Relaxed point defects in Cu3Pt2Sn2In3Hf5 (R3m)

Each is one defect in a periodic cell, named by the atoms that it adds and removes. Nearby atoms may have rearranged, and its site needn't be the most stable one. Unless it was free, the lattice is the bulk crystal's, which may come from another functional.

One Cu vacancy (Cu20Hf35In21Pt14Sn14), relaxed in r2SCAN+rVV10:
104
Lattice="8.7995 7.6206 0 -10.9993 3.8103 0 -8.7995 -10.1608 17.9434" pbc="T T T"
Cu 0 0 -0.001
Hf -8.8 2.539 0.864
Hf -4.4 2.54 0.861
Hf 0 2.54 0.864
Hf -6.599 6.351 0.861
Hf -2.199 6.35 0.861
Hf 2.201 6.351 0.862
Hf 6.6 6.35 0.864
Sn -4.399 0.001 2.63
Sn 0 0 2.633
Sn -6.602 3.811 2.629
Sn -2.199 3.808 2.63
Sn 2.2 3.81 2.631
Sn -4.398 7.622 2.63
Sn 0 7.621 2.631
Pt -2.199 -1.27 3.599
Pt -8.8 2.54 3.599
Pt -4.402 2.54 3.593
Pt 0 2.539 3.6
Pt -2.198 6.349 3.593
Pt -6.599 6.352 3.593
Pt 2.2 6.35 3.594
Hf -4.4 5.08 4.549
Hf -10.999 1.268 4.556
Hf -6.604 1.271 4.554
Hf -2.202 1.27 4.556
Hf 2.201 1.27 4.556
Hf 0.001 5.076 4.554
Hf 4.403 5.083 4.554
In -6.6 -1.27 6.379
In -2.181 -1.258 6.394
In -4.4 2.538 6.378
In 0.001 2.517 6.394
In -8.82 2.55 6.394
In -6.601 6.351 6.377
In -2.198 6.351 6.377
Cu -4.394 -2.537 7.223
Cu -10.998 1.276 7.228
Cu -6.606 1.272 7.223
Cu -2.195 1.265 7.228
Cu 2.193 1.267 7.228
Cu -4.4 5.079 7.217
Cu 0.001 5.072 7.223
Hf -13.194 0 8.079
Hf -8.802 -0.008 8.082
Hf -4.404 0.005 8.082
Hf -6.602 3.812 8.079
Hf -2.2 3.806 8.079
Hf 2.208 3.811 8.082
Hf 0 -0.002 8.23
In -8.798 -2.563 9.869
In -13.2 -2.54 9.854
In -4.38 -2.527 9.869
In -11 1.271 9.865
In -6.622 1.281 9.869
In -2.201 1.271 9.864
In 2.198 1.27 9.865
Cu -10.994 -3.816 10.73
Cu -6.597 -3.812 10.73
Cu -13.197 0.007 10.73
Cu -8.802 -0.001 10.731
Cu -4.398 0.003 10.731
Cu -6.608 3.808 10.73
Hf -8.797 -5.215 11.545
Hf -2.081 -1.202 11.544
Hf -8.919 2.605 11.544
Hf -4.396 -5.081 11.579
Hf -11.001 -1.275 11.579
Hf -6.599 -1.27 11.575
Hf -4.401 2.543 11.579
Sn -15.413 -3.815 13.339
Sn -10.988 -3.818 13.339
Sn -6.611 -3.817 13.338
Sn -13.198 0.016 13.339
Sn -8.8 0.014 13.338
Sn -4.387 -0.005 13.338
Sn 0 0.002 13.308
Pt -13.201 -5.08 14.312
Pt -8.799 -5.082 14.311
Pt -4.399 -5.078 14.312
Pt -10.999 -1.271 14.312
Pt -6.6 -1.269 14.308
Pt -2.198 -1.268 14.311
Pt -8.803 2.542 14.311
Hf -10.999 -6.35 15.261
Hf -6.601 -6.35 15.261
Hf -13.2 -2.54 15.259
Hf -8.8 -2.543 15.259
Hf -4.398 -2.538 15.258
Hf -11 1.271 15.261
Hf -6.603 1.272 15.259
In -17.6 -5.08 17.09
In -13.2 -5.081 17.09
In -8.799 -5.081 17.09
In -4.4 -5.079 17.091
In -10.999 -1.269 17.091
In -6.6 -1.27 17.089
In -2.199 -1.27 17.09
Cu -15.4 -6.351 17.94
Cu -10.999 -6.351 17.941
Cu -6.6 -6.35 17.941
Cu -13.199 -2.54 17.94
Cu -8.799 -2.54 17.94
Cu -4.399 -2.54 17.94
